Relaxed structures: I-42d CdGeAs2(100) on Fm-3m CaS(100)

1 cell of CdGeAs2(100) on 4 of CaS(100), with [010] along [001]; the film is strained by +0.9% and −4.6% in the plane and +2.2% along its normal. The learned potential PET-MAD placed the film on the substrate, for up to three pairs of terminations. DFT then relaxed up to 6 Å on each side of the interface, with the rest of the substrate held and the rest of the film rigid, and the same atoms of each slab alone.

The interface (32 As, 28 Ca, 16 Cd, 16 Ge and 28 S atoms), relaxed in r2SCAN+rVV10:
120
Lattice="4.0193 4.0193 0 -8.0386 8.0386 0 0 0 57.6" pbc="T T F"
S -2.006 2.008 7.23
S -6.026 6.027 7.23
S -2.006 6.027 7.23
S -6.026 10.046 7.23
Ca -4.016 4.017 7.311
Ca 0.003 4.017 7.311
Ca -8.035 8.036 7.311
Ca -4.016 8.036 7.311
S 0 -0.001 10.104
Ca -2.007 2.009 10.07
S -4.019 4.019 10.104
S 0 4.019 10.104
Ca -6.027 6.028 10.07
Ca -2.007 6.028 10.07
S -4.019 8.038 10.104
Ca -6.027 10.047 10.07
Ca 0 0 12.927
S -2.01 2.01 12.927
S 2.01 2.01 12.927
Ca -4.019 4.019 12.927
Ca 0 4.019 12.927
S -6.029 6.029 12.927
S -2.01 6.029 12.927
Ca -4.019 8.039 12.927
S 0 0 15.769
Ca -2.01 2.01 15.769
Ca 2.01 2.01 15.769
S -4.019 4.019 15.769
S 0 4.019 15.769
Ca -6.029 6.029 15.769
Ca -2.01 6.029 15.769
S -4.019 8.039 15.769
Ca 0 0 18.611
S -2.01 2.01 18.611
S 2.01 2.01 18.611
Ca -4.019 4.019 18.611
Ca 0 4.019 18.611
S -6.029 6.029 18.611
S -2.01 6.029 18.611
Ca -4.019 8.039 18.611
Ca 2.009 2.034 21.439
Ca -2.007 6.043 21.423
S -8.016 8.038 21.433
S -4.028 8.018 21.422
Ca -2.016 10.028 21.45
S -3.998 4.013 21.466
S -0.028 4.035 21.466
Ca 2.02 6.008 21.467
S 2.024 5.972 24.229
Ca -4.108 8.051 24.22
S -2.01 9.945 24.201
S 2.019 2.055 24.285
Ca -3.955 3.989 24.291
Ca -0.018 3.979 24.319
Ca -7.963 8.038 24.287
S -2.009 6.058 24.484
Ge -2.134 7.083 26.722
Cd 2.074 3.161 26.808
As -4.351 7.501 27.138
As 0.153 7.309 27.321
As -7.55 7.693 27.338
As -0.372 3.47 27.548
Cd -3.979 9.52 28.837
Ge -0.03 1.412 28.904
Ge 0.045 5.437 28.939
Cd -4.01 5.455 28.89
As 2.023 5.492 30.28
As -1.884 5.61 30.412
As -6.121 9.459 30.405
As -2.006 9.529 30.577
Cd -1.978 3.476 31.933
Cd 2.02 3.527 31.935
Ge -6.019 7.538 31.923
Ge -1.983 7.514 31.924
As -4 7.521 33.261
As -0.089 7.432 33.454
As -3.89 11.633 33.456
As 0.019 3.504 33.637
Ge 0.027 1.485 34.97
Cd -4.009 5.537 34.981
Ge 0.01 5.528 34.969
Cd -3.987 9.505 34.979
As 2.028 5.512 36.307
As -1.88 5.604 36.502
As -6.117 9.442 36.5
As -1.99 9.533 36.683
Cd -1.978 3.476 38.024
Cd 2.02 3.527 38.026
Ge -6.019 7.538 38.014
Ge -1.983 7.514 38.015
As -4 7.521 39.352
As -0.089 7.432 39.545
As -3.89 11.633 39.548
As 0.019 3.504 39.728
Ge 0.027 1.485 41.061
Cd -4.009 5.537 41.072
Ge 0.01 5.528 41.06
Cd -3.987 9.505 41.07
As 2.028 5.512 42.398
As -1.88 5.604 42.593
As -6.117 9.442 42.591
As -1.99 9.533 42.774
Cd -1.978 3.476 44.115
Cd 2.02 3.527 44.117
Ge -6.019 7.538 44.106
Ge -1.983 7.514 44.106
As -3.983 7.49 45.472
As -3.915 11.604 45.556
As -0.074 7.422 45.683
As 0.015 3.461 45.787
Ge 0.019 1.413 47.078
Cd -3.827 9.529 47.144
Ge 0.001 5.451 47.192
Cd -3.753 5.53 47.252
As 2.081 5.029 48.527
As -6.096 9.022 48.578
As -5.973 6.52 48.729
As -1.701 5.953 48.866
Cd -1.887 3.468 49.136
Ge -7.18 7.727 50.381

The strained slab of I-42d CdGeAs2(100) alone (32 As, 16 Cd and 16 Ge atoms), relaxed in r2SCAN+rVV10:
64
Lattice="4.0193 4.0193 0 -8.0386 8.0386 0 0 0 38.4" pbc="T T F"
Ge -1.842 6.07 6.994
Cd 1.995 3.627 8.093
As -2.968 7.581 8.439
As -7.578 7.808 8.38
As -0.476 7.404 8.607
As -0.455 3.532 8.73
Cd -4.001 9.778 10.011
Ge -0.056 1.456 10.069
Cd -3.995 5.711 10.065
Ge -0.07 5.505 10.164
As 1.973 5.486 11.455
As -6.121 9.433 11.563
As -1.937 5.571 11.677
As -2.012 9.537 11.754
Cd -1.98 3.46 13.13
Cd 2.018 3.511 13.132
Ge -6.021 7.522 13.12
Ge -1.985 7.497 13.121
As -4.003 7.505 14.458
As -0.091 7.416 14.651
As -3.892 11.617 14.653
As 0.017 3.488 14.834
Ge 0.024 1.469 16.167
Cd -4.011 5.521 16.177
Ge 0.008 5.512 16.166
Cd -3.99 9.489 16.176
As 2.026 5.496 17.504
As -1.882 5.588 17.699
As -6.12 9.426 17.697
As -1.992 9.517 17.88
Cd -1.98 3.46 19.221
Cd 2.018 3.511 19.223
Ge -6.021 7.522 19.212
Ge -1.985 7.497 19.212
As -4.003 7.505 20.549
As -0.091 7.416 20.742
As -3.892 11.617 20.744
As 0.017 3.488 20.925
Ge 0.024 1.469 22.258
Cd -4.011 5.521 22.268
Ge 0.008 5.512 22.257
Cd -3.99 9.489 22.267
As 2.026 5.496 23.595
As -1.882 5.588 23.79
As -6.12 9.426 23.788
As -1.992 9.517 23.971
Cd -1.98 3.46 25.312
Cd 2.018 3.511 25.314
Ge -6.021 7.522 25.302
Ge -1.985 7.497 25.303
As -3.985 7.474 26.669
As -3.917 11.588 26.753
As -0.076 7.406 26.88
As 0.013 3.445 26.984
Ge 0.016 1.397 28.275
Cd -3.829 9.513 28.341
Ge -0.001 5.435 28.389
Cd -3.755 5.513 28.449
As 2.078 5.012 29.724
As -6.098 9.006 29.775
As -5.975 6.504 29.926
As -1.703 5.937 30.063
Cd -1.889 3.452 30.333
Ge -7.182 7.711 31.578

The interface (32 As, 28 Ca, 16 Cd, 16 Ge and 28 S atoms), relaxed in r2SCAN+rVV10:
120
Lattice="4.0193 4.0193 0 -8.0386 8.0386 0 0 0 57.6" pbc="T T F"
S -2.006 2.008 6.749
S -6.026 6.027 6.749
S -2.006 6.027 6.749
S -6.026 10.046 6.749
Ca -4.016 4.017 6.83
Ca 0.003 4.017 6.83
Ca -8.035 8.036 6.83
Ca -4.016 8.036 6.83
S 0 -0.001 9.623
Ca -2.007 2.009 9.589
S -4.019 4.019 9.623
S 0 4.019 9.623
Ca -6.027 6.028 9.589
Ca -2.007 6.028 9.589
S -4.019 8.038 9.623
Ca -6.027 10.047 9.589
Ca 0 0 12.446
S -2.01 2.01 12.446
S 2.01 2.01 12.446
Ca -4.019 4.019 12.446
Ca 0 4.019 12.446
S -6.029 6.029 12.446
S -2.01 6.029 12.446
Ca -4.019 8.039 12.446
S 0 0 15.288
Ca -2.01 2.01 15.288
Ca 2.01 2.01 15.288
S -4.019 4.019 15.288
S 0 4.019 15.288
Ca -6.029 6.029 15.288
Ca -2.01 6.029 15.288
S -4.019 8.039 15.288
Ca 0 0 18.13
S -2.01 2.01 18.13
S 2.01 2.01 18.13
Ca -4.019 4.019 18.13
Ca 0 4.019 18.13
S -6.029 6.029 18.13
S -2.01 6.029 18.13
Ca -4.019 8.039 18.13
S -0.001 4.016 20.933
Ca 2.005 2.007 20.991
Ca -2.018 6.032 20.971
Ca 2.003 6.032 20.975
S -4.035 8.042 20.97
S -0.008 8.044 20.956
Ca -2.016 10.041 21
S -4.02 12.051 20.971
Ca -0.003 4.027 23.704
Ca 4.005 4.02 23.749
S 2.015 6.012 23.809
S -2.038 6.061 23.777
Ca -4.032 8.025 23.758
Ca -0.008 8.034 23.762
S -6.029 10.034 23.885
S -2.039 10.047 23.915
As -0.569 4.263 26.614
As -3.068 4.173 26.734
Ge 0.196 6.097 28.11
Ge -3.423 6.281 28.076
Cd -3.47 8.953 28.072
Cd 0.317 2.432 28.2
As 2.206 5.672 29.437
As -5.51 6.069 29.366
As -5.578 9.898 29.558
As -1.63 6.056 29.666
Cd -1.699 3.797 30.978
Ge 2.348 3.85 30.999
Ge -5.73 7.905 30.962
Cd -1.662 8.167 31.103
As -7.714 7.903 32.332
As 0.435 3.976 32.527
As -3.802 7.814 32.525
As -3.694 3.886 32.708
Cd 0.338 1.848 34.049
Ge -3.704 5.91 34.039
Ge 0.332 5.886 34.04
Cd -3.703 9.938 34.051
As -1.685 5.893 35.377
As 2.227 5.804 35.57
As -5.594 5.986 35.573
As -5.704 9.915 35.753
Cd -1.694 3.909 37.097
Ge 2.325 3.9 37.085
Ge -5.697 7.895 37.086
Cd -1.672 7.877 37.095
As -7.714 7.903 38.423
As 0.435 3.976 38.618
As -3.802 7.814 38.616
As -3.694 3.886 38.799
Cd 0.338 1.848 40.14
Ge -3.704 5.91 40.131
Ge 0.332 5.886 40.131
Cd -3.703 9.938 40.142
As -1.685 5.893 41.468
As 2.227 5.804 41.661
As -5.594 5.986 41.664
As -5.704 9.915 41.844
Cd -1.694 3.909 43.188
Ge 2.325 3.9 43.176
Ge -5.697 7.895 43.177
Cd -1.672 7.877 43.186
As -7.714 7.903 44.514
As 0.435 3.976 44.709
As -3.802 7.814 44.707
As -3.694 3.886 44.89
Cd 0.151 1.832 46.143
Ge -3.671 5.891 46.235
Cd -3.548 9.935 46.249
Ge 0.353 5.921 46.266
As -5.791 9.818 47.59
As -1.663 5.837 47.664
As 2.2 5.654 47.84
As -5.461 6.036 47.845
Cd -0.676 3.688 48.967
Cd -2.317 7.96 49.09
Ge 1.984 3.573 49.171
Ge -5.877 8.041 49.213
As -3.983 11.313 50.591
As -4.087 8.828 50.817

The strained slab of I-42d CdGeAs2(100) alone (32 As, 16 Cd and 16 Ge atoms), relaxed in r2SCAN+rVV10:
64
Lattice="4.0193 4.0193 0 -8.0386 8.0386 0 0 0 38.4" pbc="T T F"
As -0.625 4.334 7.011
As -3.115 4.193 7.252
Ge 0.172 6.094 8.634
Cd 0.232 2.566 8.722
Ge -3.431 6.266 8.675
Cd -3.529 8.922 8.821
As 2.177 5.692 9.994
As -5.517 6.062 9.979
As -5.679 9.921 10.132
As -1.619 6.033 10.232
Ge -5.766 7.917 11.547
Cd -1.727 3.79 11.565
Ge 2.324 3.875 11.574
Cd -1.688 8.135 11.686
As -7.743 7.928 12.917
As 0.407 4.001 13.112
As -3.831 7.839 13.11
As -3.723 3.911 13.293
Cd 0.309 1.873 14.634
Ge -3.732 5.934 14.625
Ge 0.304 5.91 14.626
Cd -3.732 9.963 14.636
As -1.714 5.918 15.963
As 2.198 5.829 16.155
As -5.622 6.011 16.158
As -5.733 9.94 16.338
Cd -1.722 3.934 17.682
Ge 2.296 3.925 17.67
Ge -5.725 7.92 17.671
Cd -1.701 7.902 17.68
As -7.743 7.928 19.008
As 0.407 4.001 19.203
As -3.831 7.839 19.201
As -3.723 3.911 19.384
Cd 0.309 1.873 20.726
Ge -3.732 5.934 20.716
Ge 0.304 5.91 20.717
Cd -3.732 9.963 20.727
As -1.714 5.918 22.054
As 2.198 5.829 22.247
As -5.622 6.011 22.249
As -5.733 9.94 22.43
Cd -1.722 3.934 23.773
Ge 2.296 3.925 23.761
Ge -5.725 7.92 23.762
Cd -1.701 7.902 23.771
As -7.743 7.928 25.099
As 0.407 4.001 25.294
As -3.831 7.839 25.292
As -3.723 3.911 25.475
Cd 0.123 1.857 26.728
Ge -3.7 5.916 26.82
Cd -3.577 9.96 26.834
Ge 0.324 5.945 26.851
As -1.692 5.861 28.25
As -5.819 9.843 28.176
As 2.171 5.679 28.426
As -5.49 6.061 28.43
Cd -0.705 3.713 29.552
Cd -2.345 7.984 29.675
Ge 1.955 3.597 29.756
Ge -5.906 8.066 29.798
As -4.012 11.338 31.176
As -4.115 8.852 31.402
